Relaxed surfaces of Ho2InSe (P4/nmm)

Miller indices refer to the conventional cell with roughly a = 4.1 Å, c = 12.2 Å. A slab's termination, or an adsorbate's site, needn't be the most stable one. Unless it was free, the lattice is the bulk crystal's, which may come from another functional.

A (001) slab (4 Ho, 2 In and 2 Se atoms), relaxed in r2SCAN with the first 4 atoms held:
8
Lattice="4.1853 0 0 0 4.1853 0 0 0 24.7176" pbc="T T F"
Ho 3.139 3.139 10.51
In 1.046 1.046 11.099
In 3.139 3.139 13.618
Ho 1.046 1.046 14.207
Se 3.139 3.139 7.582
Ho 1.046 1.046 8.127
Ho 3.139 3.139 16.59
Se 1.046 1.046 17.135

A (001) slab (4 Ho, 2 In and 2 Se atoms), relaxed in r2SCAN with the first 4 atoms held:
8
Lattice="4.1853 0 0 0 4.1853 0 0 0 24.7042" pbc="T T F"
Ho 3.139 3.139 10.735
Se 1.046 1.046 11.099
Se 3.139 3.139 13.605
Ho 1.046 1.046 13.969
In 3.139 3.139 7.443
Ho 1.046 1.046 8.285
Ho 3.139 3.139 16.419
In 1.046 1.046 17.261
